Relaxed structures from a DFT study of Al at the coincidence interface of Ru(0001) with β-Si3N4(0001)

They can include metastable forms and reference structures, such as a clean host or a free molecule. Learned potentials proposed many of the starting structures, and made any amorphous part.

A periodic cell (AlN96Ru149Si72), relaxed in r2SCAN with the first 67 atoms held:
318
Lattice="13.5215 0 0 -6.7608 11.71 0 0 0 24.551" pbc="T T T"
Ru 2.24 0.791 0.638
Ru 4.955 5.45 0.638
Ru -3.128 5.488 0.618
Ru -0.438 5.472 0.638
Ru 6.314 7.772 0.618
Ru -3.189 10.163 0.618
Ru 4.944 0.763 0.735
Ru -0.457 0.888 0.662
Ru -1.814 3.144 0.735
Ru 6.22 3.066 0.662
Ru 9.002 3.11 0.68
Ru 7.588 5.405 0.707
Ru -1.715 7.775 0.707
Ru 0.995 7.759 0.662
Ru 3.627 7.806 0.735
Ru -0.434 10.147 0.68
Ru -5.877 10.243 0.707
Ru 4.95 10.166 0.68
Ru 7.614 0.785 0.839
Ru 10.392 0.82 0.839
Ru 3.578 3.05 0.823
Ru 0.849 3.183 0.823
Ru 2.329 5.48 0.823
Ru -4.508 7.808 0.788
Ru 2.273 10.108 0.839
N 11.282 1.07 21.818
N 2.063 1.39 21.819
N 6.953 1.432 21.818
N 4.525 4.998 21.819
N 0.169 5.326 21.819
N 8.827 5.316 21.804
N -2.257 8.893 21.804
N 2.044 9.211 21.818
N 6.948 9.215 21.804
Si 9.543 3.704 21.879
Si -1.563 5.524 21.944
Si 5.563 6.399 21.944
Si 5.194 9.401 21.879
Si -1.219 10.318 21.879
Si -4.003 11.5 21.944
N 4.497 0.027 22.009
Si 5.221 1.648 21.953
Si -1.186 2.462 21.953
N -2.228 3.9 22.009
Si 2.723 7.603 21.953
N 4.488 7.787 22.009
N 9.013 0.001 23.216
Si 10.805 0.17 23.215
Si 7.971 1.469 23.215
N 8.974 2.833 23.203
N 2.252 3.904 23.213
Si 8.375 6.158 23.232
N -4.508 7.808 23.184
Si -2.761 8.08 23.232
Si 7.904 9.185 23.232
Si 1.502 10.075 23.215
N -0.181 10.261 23.203
N 4.724 10.329 23.203
Si 1.597 2.174 23.281
Si 4.079 4.202 23.281
Si 1.082 5.337 23.281
N -0.166 2.264 23.372
N 4.882 2.631 23.372
N -2.109 6.414 23.38
N 6.606 6.427 23.38
N 2.041 6.818 23.372
N -4.501 10.583 23.38
Ru 10.345 3.92 2.738
Ru 4.989 8.602 2.736
Ru -1.8 10.901 2.736
Ru 0.918 1.542 2.79
Ru 3.6 1.509 2.802
Ru 6.293 1.57 2.789
Ru 11.738 1.579 2.784
Ru -0.491 3.94 2.803
Ru 2.26 3.905 2.82
Ru 4.97 3.925 2.781
Ru 7.654 3.89 2.764
Ru -1.823 6.235 2.844
Ru 0.881 6.245 2.778
Ru 9.016 6.202 2.758
Ru 3.66 6.264 2.809
Ru 6.317 6.27 2.842
Ru -3.112 8.606 2.756
Ru -0.427 8.588 2.763
Ru 2.262 8.567 2.786
Ru 7.628 8.615 2.757
Ru -4.485 10.916 2.839
Ru 6.304 10.946 2.762
Ru 8.998 1.583 2.864
Ru 0.899 10.903 2.863
Ru 3.637 10.94 2.862
Ru -0.449 0.781 4.926
Ru 2.257 0.774 4.91
Ru 4.969 0.771 4.934
Ru 7.653 0.779 4.933
Ru 10.374 0.793 4.932
Ru 0.893 3.117 4.916
Ru 3.624 3.115 4.934
Ru 6.316 3.121 4.927
Ru 9.023 3.143 4.926
Ru 11.715 3.12 4.947
Ru -0.45 5.469 4.908
Ru 2.259 5.481 4.928
Ru 4.968 5.463 4.911
Ru 7.671 5.456 4.907
Ru 10.364 5.452 4.925
Ru -4.503 7.806 4.905
Ru -1.794 7.814 4.9
Ru 0.908 7.805 4.926
Ru 3.614 7.817 4.933
Ru 6.31 7.819 4.921
Ru -3.135 10.142 4.911
Ru -0.465 10.141 4.923
Ru 2.268 10.136 4.932
Ru 4.977 10.133 4.924
Ru 7.656 10.149 4.915
Ru 2.268 3.904 7.04
Ru 9.031 6.261 7.045
Ru -3.159 8.582 7.043
Ru 0.915 1.568 7.093
Ru 3.623 1.581 7.078
Ru 6.328 1.584 7.092
Ru 9.033 1.563 7.093
Ru 11.742 1.555 7.082
Ru -0.43 3.893 7.084
Ru 4.966 3.9 7.093
Ru 7.684 3.9 7.071
Ru 10.389 3.884 7.08
Ru 0.919 6.245 7.096
Ru 3.599 6.24 7.092
Ru 6.329 6.24 7.08
Ru -1.789 6.253 7.083
Ru -0.443 8.596 7.066
Ru 2.246 8.58 7.087
Ru 4.954 8.588 7.071
Ru 7.684 8.575 7.05
Ru -4.5 10.923 7.071
Ru -1.784 10.941 7.068
Ru 0.909 10.937 7.085
Ru 3.615 10.927 7.093
Ru 6.311 10.92 7.063
Ru 2.259 0.807 9.146
Ru -3.134 10.128 9.131
Ru -0.39 0.747 9.206
Ru 4.976 0.849 9.209
Ru 7.686 0.798 9.222
Ru 10.392 0.773 9.22
Ru -1.715 3.076 9.226
Ru 0.918 3.08 9.211
Ru 9.031 3.109 9.22
Ru 6.345 3.161 9.247
Ru -0.414 5.448 9.162
Ru -3.156 5.468 9.153
Ru 4.952 5.452 9.162
Ru 7.739 5.455 9.154
Ru -4.493 7.804 9.232
Ru 0.87 7.805 9.245
Ru 3.554 7.775 9.21
Ru 6.335 7.811 9.152
Ru -1.817 7.862 9.153
Ru 2.25 10.144 9.212
Ru 7.633 10.094 9.15
Ru -0.435 10.159 9.209
Ru 4.953 10.151 9.206
Ru 3.646 3.135 9.255
Ru 2.234 5.488 9.261
Ru -1.816 6.271 11.108
Ru 6.374 6.259 11.117
Ru -4.506 10.858 11.107
Ru 2.276 3.913 11.241
Ru 10.518 3.91 11.224
Ru 4.917 8.48 11.212
Ru -1.874 11.035 11.214
Ru 11.77 1.419 11.294
Ru 9.071 1.502 11.278
Ru 3.628 1.648 11.328
Ru 6.43 1.637 11.285
Ru 7.704 4.004 11.337
Ru 9.055 6.189 11.307
Ru -3.113 8.648 11.302
Ru -0.54 8.561 11.32
Ru 7.617 8.59 11.315
Ru 2.132 8.653 11.282
Ru 6.365 10.816 11.326
Ru 3.568 10.932 11.262
Ru 0.953 10.973 11.263
Ru -0.301 3.855 11.421
Ru 4.982 3.996 11.357
Ru 3.549 6.149 11.381
Ru 0.833 6.22 11.36
Al 0.972 1.465 11.605
N 4.494 5.038 13.223
N 0.144 5.284 13.22
N 8.649 5.297 13.22
N -2.172 8.785 13.229
N 6.989 9.382 13.222
N 11.278 1.236 13.331
N 2.012 1.385 13.264
N 6.802 1.389 13.326
Si 5.097 1.572 13.331
Si 9.351 3.73 13.308
Si -1.591 5.598 13.283
Si 5.617 6.394 13.281
Si 2.854 7.559 13.326
N 2.14 9.123 13.32
Si 5.277 9.549 13.312
Si -1.181 10.183 13.313
Si -4.079 11.468 13.282
N -2.282 11.591 13.35
Si -1.26 2.643 13.356
N 11.107 4 13.368
N 4.623 7.892 13.356
N 2.239 3.909 14.537
N 8.998 0.007 14.555
Si 10.749 0.267 14.632
Si 7.902 1.396 14.629
Si 3.974 4.125 14.623
Si 1.191 5.307 14.622
Si 8.264 6.215 14.637
N 8.999 7.815 14.576
Si -2.768 7.983 14.64
Si 7.981 9.255 14.638
Si 1.582 10.073 14.624
Si 1.542 2.305 14.654
N -0.205 2.537 14.741
N 4.654 2.504 14.728
N 8.914 2.839 14.71
N -2.051 6.404 14.745
N 6.542 6.39 14.745
N 2.257 6.707 14.721
N -0.176 10.24 14.704
N 4.731 10.377 14.713
N -4.523 10.655 14.748
N 4.504 0.01 16.112
N 11.251 1.065 16.122
N 2.006 1.436 16.116
N 6.959 1.43 16.117
Si 5.209 1.631 16.144
Si 9.482 3.72 16.118
N 11.247 3.905 16.118
N 4.498 4.949 16.1
N 0.215 5.349 16.099
N 8.769 5.338 16.088
Si -1.547 5.518 16.145
Si 5.524 6.39 16.145
Si 2.731 7.622 16.14
N 4.487 7.824 16.111
N -2.258 8.853 16.093
N 2.025 9.236 16.111
N 6.972 9.254 16.091
Si 5.213 9.444 16.119
Si -1.216 10.283 16.118
Si -4.017 11.536 16.147
Si -1.226 2.483 16.157
N 9.003 0.005 17.532
Si 10.759 0.199 17.544
Si 7.957 1.431 17.539
N 2.242 3.91 17.528
Si 4 4.099 17.541
Si 1.201 5.337 17.539
Si 8.287 6.198 17.527
N 9.005 7.813 17.518
Si -2.759 8 17.53
Si 7.964 9.242 17.528
Si 1.532 10.096 17.538
Si 1.527 2.294 17.552
N -0.232 2.467 17.59
N 4.731 2.49 17.584
N 8.984 2.873 17.554
N -2.025 6.388 17.58
N 6.523 6.368 17.577
N 2.23 6.773 17.58
N -0.23 10.267 17.553
N 4.734 10.298 17.558
N -4.527 10.682 17.581
N 4.498 0.007 19.03
N 11.278 1.04 18.985
N 2.01 1.425 18.989
N 6.974 1.455 18.983
Si 5.213 1.624 19.027
Si -1.217 2.48 19.033
Si 9.505 3.719 18.989
N 11.262 3.909 19.032
N 4.514 4.944 18.985
N 8.769 5.33 18.965
N 0.215 5.354 18.984
Si -1.545 5.524 19.023
Si 5.542 6.383 19.023
Si 2.741 7.619 19.025
N 4.5 7.808 19.029
N -2.246 8.846 18.969
N 2.006 9.228 18.979
N 6.977 9.257 18.968
Si 5.214 9.425 18.99
Si -1.22 10.289 18.99
Si -4.018 11.526 19.024
N 9.01 0.002 20.44
Si 10.772 0.182 20.41
Si 7.973 1.439 20.407
Si 1.535 2.289 20.422
N 9.014 2.869 20.419
N 2.249 3.907 20.443
Si 4.008 4.096 20.419
Si 1.206 5.334 20.417
Si 8.294 6.197 20.397
N 9.01 7.809 20.417
Si -2.756 7.995 20.398
Si 7.972 9.236 20.396
Si 1.525 10.095 20.408
N -0.235 10.283 20.419
N 4.729 10.275 20.422
N -0.22 2.466 20.473
N 4.732 2.488 20.472
N -2.033 6.384 20.468
N 6.537 6.376 20.466
N 2.236 6.766 20.47
N -4.515 10.667 20.468

A periodic cell (AlN96Ru149Si72), relaxed in r2SCAN with the first 67 atoms held:
318
Lattice="13.5215 0 0 -6.7608 11.71 0 0 0 24.551" pbc="T T T"
Ru 2.24 0.791 0.638
Ru 4.955 5.45 0.638
Ru -3.128 5.488 0.618
Ru -0.438 5.472 0.638
Ru 6.314 7.772 0.618
Ru -3.189 10.163 0.618
Ru 4.944 0.763 0.735
Ru -0.457 0.888 0.662
Ru -1.814 3.144 0.735
Ru 6.22 3.066 0.662
Ru 9.002 3.11 0.68
Ru 7.588 5.405 0.707
Ru -1.715 7.775 0.707
Ru 0.995 7.759 0.662
Ru 3.627 7.806 0.735
Ru -0.434 10.147 0.68
Ru -5.877 10.243 0.707
Ru 4.95 10.166 0.68
Ru 7.614 0.785 0.839
Ru 10.392 0.82 0.839
Ru 3.578 3.05 0.823
Ru 0.849 3.183 0.823
Ru 2.329 5.48 0.823
Ru -4.508 7.808 0.788
Ru 2.273 10.108 0.839
N 11.282 1.07 21.818
N 2.063 1.39 21.819
N 6.953 1.432 21.818
N 4.525 4.998 21.819
N 0.169 5.326 21.819
N 8.827 5.316 21.804
N -2.257 8.893 21.804
N 2.044 9.211 21.818
N 6.948 9.215 21.804
Si 9.543 3.704 21.879
Si -1.563 5.524 21.944
Si 5.563 6.399 21.944
Si 5.194 9.401 21.879
Si -1.219 10.318 21.879
Si -4.003 11.5 21.944
N 4.497 0.027 22.009
Si 5.221 1.648 21.953
Si -1.186 2.462 21.953
N -2.228 3.9 22.009
Si 2.723 7.603 21.953
N 4.488 7.787 22.009
N 9.013 0.001 23.216
Si 10.805 0.17 23.215
Si 7.971 1.469 23.215
N 8.974 2.833 23.203
N 2.252 3.904 23.213
Si 8.375 6.158 23.232
N -4.508 7.808 23.184
Si -2.761 8.08 23.232
Si 7.904 9.185 23.232
Si 1.502 10.075 23.215
N -0.181 10.261 23.203
N 4.724 10.329 23.203
Si 1.597 2.174 23.281
Si 4.079 4.202 23.281
Si 1.082 5.337 23.281
N -0.166 2.264 23.372
N 4.882 2.631 23.372
N -2.109 6.414 23.38
N 6.606 6.427 23.38
N 2.041 6.818 23.372
N -4.501 10.583 23.38
Ru 10.341 3.923 2.734
Ru 4.982 8.604 2.736
Ru -1.806 10.899 2.737
Ru 0.912 1.541 2.779
Ru 3.593 1.507 2.803
Ru 6.287 1.567 2.784
Ru 11.734 1.578 2.786
Ru -0.495 3.939 2.808
Ru 2.251 3.905 2.819
Ru 4.964 3.926 2.776
Ru 7.648 3.889 2.771
Ru -1.831 6.234 2.846
Ru 0.875 6.245 2.779
Ru 9.013 6.203 2.755
Ru 3.654 6.264 2.808
Ru 6.308 6.273 2.836
Ru -3.118 8.607 2.759
Ru -0.434 8.587 2.764
Ru 2.256 8.567 2.786
Ru 7.624 8.614 2.755
Ru -4.49 10.916 2.843
Ru 6.3 10.947 2.763
Ru 8.992 1.581 2.859
Ru 0.892 10.902 2.863
Ru 3.631 10.939 2.862
Ru 2.244 0.776 4.909
Ru 4.951 0.767 4.931
Ru 7.64 0.777 4.937
Ru 10.368 0.79 4.929
Ru 13.062 0.781 4.925
Ru 0.881 3.115 4.924
Ru 3.605 3.112 4.923
Ru 6.3 3.119 4.918
Ru 9.01 3.141 4.914
Ru 11.704 3.121 4.932
Ru -0.459 5.469 4.913
Ru 2.247 5.478 4.926
Ru 4.954 5.462 4.913
Ru 7.658 5.456 4.897
Ru 10.352 5.453 4.932
Ru -1.806 7.814 4.907
Ru 0.896 7.805 4.929
Ru 3.604 7.816 4.935
Ru 6.297 7.823 4.917
Ru 9.007 7.809 4.901
Ru -3.15 10.144 4.922
Ru -0.476 10.138 4.925
Ru 2.257 10.136 4.934
Ru 4.969 10.136 4.922
Ru 7.645 10.147 4.907
Ru 2.244 3.905 7.044
Ru 9.02 6.261 7.024
Ru -3.179 8.579 7.047
Ru 9.014 1.55 7.07
Ru 11.729 1.546 7.092
Ru 0.892 1.565 7.091
Ru 3.6 1.578 7.094
Ru 6.303 1.564 7.068
Ru -0.444 3.889 7.095
Ru 4.93 3.907 7.066
Ru 7.664 3.897 7.058
Ru 10.374 3.895 7.056
Ru -1.815 6.248 7.093
Ru 0.899 6.246 7.091
Ru 3.581 6.24 7.096
Ru 6.295 6.249 7.056
Ru -0.46 8.594 7.071
Ru 2.227 8.579 7.092
Ru 4.932 8.591 7.071
Ru 7.668 8.572 7.054
Ru -4.521 10.925 7.082
Ru -1.803 10.939 7.071
Ru 0.888 10.934 7.089
Ru 3.597 10.925 7.09
Ru 6.294 10.925 7.07
Ru 7.716 5.45 9.099
Ru 6.309 7.816 9.138
Ru 2.24 0.801 9.165
Ru 4.949 0.844 9.202
Ru 7.654 0.8 9.215
Ru 10.363 0.769 9.213
Ru -1.761 3.084 9.213
Ru 9.012 3.107 9.15
Ru 6.301 3.155 9.154
Ru 4.933 5.441 9.162
Ru -0.438 5.454 9.162
Ru 10.317 5.456 9.178
Ru 0.851 7.804 9.249
Ru 3.534 7.78 9.214
Ru 8.999 7.791 9.236
Ru -1.837 7.86 9.16
Ru -3.163 10.126 9.153
Ru 2.225 10.144 9.219
Ru 7.613 10.095 9.157
Ru -0.454 10.153 9.215
Ru 4.936 10.15 9.213
Ru 13.083 0.746 9.252
Ru 0.894 3.092 9.263
Ru 3.622 3.138 9.254
Ru 2.216 5.482 9.264
Ru -1.853 6.266 11.114
Ru 6.359 6.264 11.097
Ru -4.527 10.88 11.114
Ru 4.901 8.466 11.224
Ru -1.881 11.041 11.214
Ru 11.707 1.419 11.287
Ru 9.03 1.511 11.259
Ru 6.411 1.666 11.27
Ru 2.263 3.904 11.256
Al 7.659 3.948 11.284
Ru 10.469 3.894 11.253
Ru 9.002 6.165 11.339
Ru -3.134 8.62 11.311
Ru -0.562 8.558 11.339
Ru 7.588 8.584 11.319
Ru 2.121 8.653 11.291
Ru 3.524 10.941 11.264
Ru 6.377 10.859 11.33
Ru 0.916 10.988 11.274
Ru 0.968 1.507 11.361
Ru 3.557 1.656 11.376
Ru -0.371 3.893 11.359
Ru 4.945 3.985 11.364
Ru 0.816 6.215 11.352
Ru 3.543 6.171 11.382
N 2.121 1.397 13.221
N 4.52 5.041 13.223
N 0.189 5.318 13.225
N -2.131 8.771 13.221
N 7.027 9.371 13.23
N 11.347 1.207 13.327
N 6.853 1.368 13.315
Si 5.14 1.554 13.322
Si -1.162 2.591 13.328
N 8.777 5.323 13.318
Si -1.539 5.606 13.289
Si 5.665 6.379 13.282
Si 2.893 7.559 13.335
N 2.183 9.123 13.324
Si 5.318 9.531 13.313
Si -1.129 10.169 13.306
Si -4.027 11.457 13.282
Si 9.469 3.782 13.385
N 11.22 3.978 13.372
N 4.662 7.879 13.359
N -2.232 11.57 13.352
N 2.278 3.91 14.525
N 9.039 0.005 14.554
Si 10.789 0.257 14.629
Si 7.946 1.396 14.625
Si 1.597 2.3 14.624
Si 4.013 4.121 14.617
Si 1.23 5.311 14.623
N -4.481 7.834 14.604
Si -2.728 7.982 14.643
Si 8.017 9.259 14.647
Si 1.62 10.071 14.629
N -0.146 2.518 14.732
N 4.698 2.498 14.717
N 8.972 2.836 14.723
Si 8.323 6.228 14.679
N 2.294 6.709 14.729
N -0.137 10.226 14.708
N 4.763 10.365 14.707
N -4.494 10.665 14.746
N -2.013 6.404 14.75
N 6.587 6.383 14.75
N 4.54 0.009 16.11
N 11.29 1.06 16.116
N 2.048 1.439 16.103
N 6.995 1.433 16.111
Si 5.244 1.63 16.139
Si -1.186 2.478 16.144
Si 9.517 3.72 16.143
N -2.238 3.901 16.12
N 4.531 4.944 16.097
N 0.248 5.344 16.098
N 8.805 5.338 16.128
Si -1.513 5.517 16.147
Si 5.56 6.385 16.144
Si 2.765 7.62 16.148
N 4.521 7.819 16.115
N -2.226 8.854 16.096
N 2.059 9.235 16.118
N 7.001 9.257 16.094
Si 5.242 9.44 16.12
Si -1.182 10.28 16.118
Si -3.981 11.539 16.147
N 9.028 0.005 17.531
Si 10.786 0.199 17.538
Si 7.981 1.428 17.541
Si 1.554 2.293 17.542
N 2.269 3.909 17.524
Si 4.026 4.097 17.537
Si 1.226 5.335 17.541
N -4.495 7.814 17.53
Si -2.736 8 17.53
Si 7.987 9.243 17.532
Si 1.557 10.096 17.541
N -0.205 2.464 17.585
N 4.757 2.489 17.578
N 9.01 2.868 17.567
Si 8.309 6.199 17.55
N -2 6.388 17.58
N 6.545 6.369 17.586
N 2.253 6.772 17.584
N -0.205 10.268 17.557
N 4.756 10.297 17.554
N -4.504 10.684 17.578
N 4.513 0.006 19.029
N 11.296 1.039 18.983
N 2.027 1.427 18.986
N 6.989 1.452 18.98
Si 5.229 1.623 19.025
Si -1.199 2.479 19.027
Si 9.521 3.719 19
N -2.242 3.909 19.033
N 4.529 4.943 18.984
N 8.784 5.329 18.983
N 0.232 5.351 18.982
Si -1.529 5.524 19.023
Si 5.554 6.383 19.025
Si 2.755 7.619 19.03
N 4.513 7.808 19.032
N -2.23 8.847 18.97
N 2.022 9.227 18.984
N 6.991 9.26 18.968
Si 5.228 9.425 18.99
Si -1.204 10.289 18.989
Si -4.002 11.527 19.025
N 9.018 0.002 20.44
Si 10.78 0.183 20.407
Si 7.979 1.437 20.41
Si 1.543 2.289 20.419
N 9.022 2.866 20.424
N 2.257 3.906 20.443
Si 4.015 4.096 20.417
Si 1.212 5.333 20.42
Si 8.299 6.199 20.404
N -4.505 7.811 20.421
Si -2.749 7.995 20.396
Si 7.979 9.237 20.399
Si 1.531 10.096 20.409
N -0.227 10.284 20.422
N 4.737 10.276 20.419
N -0.212 2.465 20.473
N 4.74 2.488 20.469
N -2.025 6.385 20.467
N 6.543 6.378 20.47
N 2.243 6.764 20.471
N -4.508 10.668 20.466

A periodic cell (AlN96Ru149Si72), relaxed in r2SCAN with the first 67 atoms held:
318
Lattice="13.5215 0 0 -6.7608 11.71 0 0 0 24.551" pbc="T T T"
Ru 2.24 0.791 0.638
Ru 4.955 5.45 0.638
Ru -3.128 5.488 0.618
Ru -0.438 5.472 0.638
Ru 6.314 7.772 0.618
Ru -3.189 10.163 0.618
Ru 4.944 0.763 0.735
Ru -0.457 0.888 0.662
Ru -1.814 3.144 0.735
Ru 6.22 3.066 0.662
Ru 9.002 3.11 0.68
Ru 7.588 5.405 0.707
Ru -1.715 7.775 0.707
Ru 0.995 7.759 0.662
Ru 3.627 7.806 0.735
Ru -0.434 10.147 0.68
Ru -5.877 10.243 0.707
Ru 4.95 10.166 0.68
Ru 7.614 0.785 0.839
Ru 10.392 0.82 0.839
Ru 3.578 3.05 0.823
Ru 0.849 3.183 0.823
Ru 2.329 5.48 0.823
Ru -4.508 7.808 0.788
Ru 2.273 10.108 0.839
N 11.282 1.07 21.818
N 2.063 1.39 21.819
N 6.953 1.432 21.818
N 4.525 4.998 21.819
N 0.169 5.326 21.819
N 8.827 5.316 21.804
N -2.257 8.893 21.804
N 2.044 9.211 21.818
N 6.948 9.215 21.804
Si 9.543 3.704 21.879
Si -1.563 5.524 21.944
Si 5.563 6.399 21.944
Si 5.194 9.401 21.879
Si -1.219 10.318 21.879
Si -4.003 11.5 21.944
N 4.497 0.027 22.009
Si 5.221 1.648 21.953
Si -1.186 2.462 21.953
N -2.228 3.9 22.009
Si 2.723 7.603 21.953
N 4.488 7.787 22.009
N 9.013 0.001 23.216
Si 10.805 0.17 23.215
Si 7.971 1.469 23.215
N 8.974 2.833 23.203
N 2.252 3.904 23.213
Si 8.375 6.158 23.232
N -4.508 7.808 23.184
Si -2.761 8.08 23.232
Si 7.904 9.185 23.232
Si 1.502 10.075 23.215
N -0.181 10.261 23.203
N 4.724 10.329 23.203
Si 1.597 2.174 23.281
Si 4.079 4.202 23.281
Si 1.082 5.337 23.281
N -0.166 2.264 23.372
N 4.882 2.631 23.372
N -2.109 6.414 23.38
N 6.606 6.427 23.38
N 2.041 6.818 23.372
N -4.501 10.583 23.38
Ru 10.341 3.924 2.736
Ru 4.985 8.602 2.734
Ru -1.805 10.902 2.737
Ru 0.914 1.543 2.781
Ru 3.596 1.511 2.808
Ru 6.29 1.571 2.788
Ru 11.738 1.583 2.784
Ru -0.493 3.941 2.809
Ru 2.254 3.907 2.82
Ru 4.967 3.927 2.78
Ru 7.649 3.892 2.762
Ru -1.827 6.238 2.844
Ru 0.879 6.248 2.781
Ru 9.012 6.205 2.757
Ru 3.656 6.268 2.81
Ru 6.312 6.273 2.842
Ru -3.117 8.61 2.757
Ru -0.432 8.589 2.762
Ru 2.258 8.567 2.784
Ru 7.625 8.615 2.756
Ru -4.488 10.919 2.845
Ru 6.301 10.951 2.759
Ru 8.992 1.586 2.86
Ru 0.893 10.906 2.86
Ru 3.632 10.942 2.87
Ru -0.456 0.788 4.933
Ru 2.248 0.781 4.912
Ru 4.958 0.776 4.936
Ru 7.643 0.784 4.939
Ru 10.369 0.798 4.928
Ru 0.886 3.121 4.927
Ru 3.615 3.119 4.929
Ru 6.307 3.125 4.927
Ru 11.706 3.129 4.934
Ru 9.013 3.152 4.92
Ru -0.454 5.473 4.909
Ru 2.251 5.484 4.929
Ru 4.96 5.469 4.912
Ru 7.665 5.462 4.904
Ru 10.354 5.458 4.923
Ru -4.511 7.812 4.906
Ru -1.801 7.821 4.905
Ru 0.898 7.808 4.926
Ru 3.607 7.821 4.941
Ru 6.304 7.82 4.918
Ru -3.146 10.149 4.923
Ru -0.475 10.143 4.923
Ru 2.259 10.139 4.93
Ru 4.972 10.138 4.918
Ru 7.653 10.152 4.906
Ru 2.253 3.913 7.047
Ru 9.017 6.269 7.047
Ru -3.172 8.592 7.048
Ru 0.894 1.573 7.1
Ru 3.606 1.589 7.097
Ru 6.313 1.589 7.097
Ru 9.007 1.578 7.067
Ru 11.743 1.564 7.074
Ru -0.437 3.898 7.096
Ru 4.95 3.908 7.09
Ru 7.669 3.911 7.066
Ru 10.372 3.896 7.078
Ru 6.316 6.248 7.082
Ru -1.801 6.262 7.082
Ru 0.906 6.253 7.094
Ru 3.584 6.252 7.101
Ru -0.452 8.603 7.076
Ru 2.239 8.576 7.072
Ru 4.938 8.586 7.059
Ru 7.673 8.583 7.052
Ru -4.514 10.933 7.086
Ru -1.795 10.948 7.074
Ru 0.884 10.947 7.066
Ru 3.603 10.932 7.092
Ru 6.311 10.941 7.05
Ru 10.367 0.787 9.148
Ru 6.312 7.825 9.146
Ru 2.245 0.811 9.164
Ru 7.666 0.799 9.212
Ru 4.955 0.86 9.212
Ru -1.75 3.089 9.213
Ru 9.018 3.118 9.206
Ru 6.322 3.17 9.242
Ru -0.429 5.465 9.165
Ru 4.938 5.459 9.163
Ru 7.72 5.465 9.156
Ru 10.349 5.479 9.151
Ru -4.513 7.815 9.236
Ru 3.532 7.803 9.23
Ru -1.829 7.874 9.155
Ru -3.151 10.145 9.156
Ru 7.614 10.109 9.159
Ru -0.439 10.163 9.215
Ru 2.231 10.156 9.158
Ru 4.959 10.152 9.157
Ru 13.074 0.75 9.26
Ru 0.9 3.097 9.267
Ru 3.633 3.145 9.267
Ru 2.22 5.488 9.27
Ru 0.862 7.815 9.257
Ru -1.843 6.286 11.115
Ru 6.357 6.28 11.111
Ru -4.524 10.885 11.113
Ru 10.498 3.917 11.222
Ru 4.898 8.485 11.247
Al 3.624 10.876 11.248
Ru -1.854 11.041 11.217
Ru 11.686 1.407 11.295
Ru 9.026 1.537 11.259
Ru 6.418 1.651 11.283
Ru 2.255 3.907 11.264
Ru 7.709 3.986 11.312
Ru 9.034 6.194 11.312
Ru -3.119 8.644 11.309
Ru -0.556 8.564 11.34
Ru 7.598 8.598 11.31
Ru 2.129 8.696 11.296
Ru 6.397 10.876 11.342
Ru 0.919 11.011 11.276
Ru 0.969 1.506 11.364
Ru 3.563 1.667 11.396
Ru -0.352 3.892 11.38
Ru 4.967 3.994 11.354
Ru 0.824 6.227 11.363
Ru 3.547 6.178 11.371
N 2.11 1.381 13.225
N 4.517 5.01 13.224
N 0.161 5.293 13.225
N 8.681 5.278 13.23
N -2.147 8.761 13.227
N 7.029 9.355 13.238
N 11.329 1.209 13.338
N 6.823 1.369 13.313
Si 5.11 1.538 13.332
Si -1.193 2.6 13.329
Si 9.391 3.714 13.312
Si -1.573 5.584 13.284
Si 5.633 6.363 13.285
Si 2.852 7.536 13.331
N 2.116 9.075 13.347
Si 5.331 9.486 13.341
Si -1.147 10.156 13.315
Si -4.041 11.439 13.285
N 11.156 3.97 13.357
N 4.63 7.857 13.369
N -2.247 11.555 13.362
N 2.261 3.894 14.522
N 2.262 11.696 14.538
Si 10.774 0.248 14.631
Si 7.925 1.38 14.621
Si 1.578 2.286 14.622
Si 3.996 4.105 14.621
Si 1.208 5.29 14.624
Si 8.287 6.196 14.641
N -4.497 7.796 14.586
Si -2.744 7.963 14.642
Si 1.597 10.051 14.634
N -0.165 2.514 14.728
N 4.676 2.482 14.726
N 8.942 2.82 14.707
N -2.035 6.384 14.747
N 6.563 6.372 14.746
N 2.279 6.68 14.734
Si 8.012 9.234 14.653
N -0.156 10.225 14.716
N 4.747 10.349 14.703
N -4.502 10.641 14.752
N 11.276 1.047 16.116
N 2.028 1.424 16.101
N 6.98 1.417 16.111
Si 5.229 1.617 16.145
Si -1.199 2.467 16.143
Si 9.503 3.703 16.119
N 11.268 3.885 16.111
N 4.517 4.931 16.098
N 0.232 5.331 16.101
N 8.787 5.321 16.094
Si -1.529 5.501 16.146
Si 5.543 6.373 16.145
Si 2.749 7.605 16.146
N 4.506 7.807 16.116
N -2.241 8.84 16.093
N 2.045 9.221 16.122
N 6.989 9.241 16.096
Si 5.228 9.427 16.124
Si -1.199 10.269 16.122
Si -3.997 11.526 16.149
N -2.238 11.707 16.117
Si 10.774 0.189 17.541
Si 7.971 1.42 17.538
Si 1.542 2.283 17.54
N 2.257 3.898 17.523
Si 4.015 4.088 17.539
Si 1.215 5.325 17.541
Si 8.3 6.186 17.53
N -4.504 7.802 17.522
Si -2.746 7.988 17.53
Si 7.977 9.232 17.534
Si 1.545 10.086 17.542
N 2.257 11.705 17.528
N -0.216 2.454 17.583
N 4.747 2.479 17.581
N 9 2.861 17.555
N -2.012 6.376 17.578
N 6.537 6.357 17.579
N 2.243 6.762 17.586
N -0.217 10.258 17.558
N 4.747 10.288 17.556
N -4.515 10.674 17.582
N 4.507 0 19.031
N 11.288 1.033 18.982
N 2.019 1.42 18.985
N 6.984 1.448 18.98
Si 5.223 1.617 19.027
Si -1.206 2.473 19.027
Si 9.515 3.712 18.99
N -2.249 3.901 19.029
N 4.522 4.937 18.983
N 0.224 5.345 18.984
N 8.778 5.322 18.969
Si -1.536 5.517 19.024
Si 5.55 6.376 19.023
Si 2.749 7.612 19.029
N 4.508 7.801 19.031
N -2.237 8.839 18.968
N 2.016 9.221 18.985
N 6.985 9.251 18.97
Si 5.222 9.418 18.992
Si -1.211 10.282 18.991
Si -4.009 11.52 19.025
N 9.014 0 20.439
Si 10.777 0.18 20.409
Si 7.977 1.436 20.408
Si 1.539 2.285 20.418
N 9.019 2.865 20.421
N 2.254 3.903 20.442
Si 4.012 4.093 20.418
Si 1.21 5.33 20.42
Si 8.297 6.194 20.397
N -4.507 7.806 20.418
Si -2.752 7.992 20.398
Si 7.977 9.233 20.399
Si 1.528 10.093 20.409
N -0.23 10.28 20.421
N 4.733 10.273 20.419
N -0.216 2.461 20.471
N 4.737 2.485 20.47
N -2.029 6.381 20.466
N 6.541 6.373 20.467
N 2.241 6.761 20.472
N -4.512 10.665 20.468
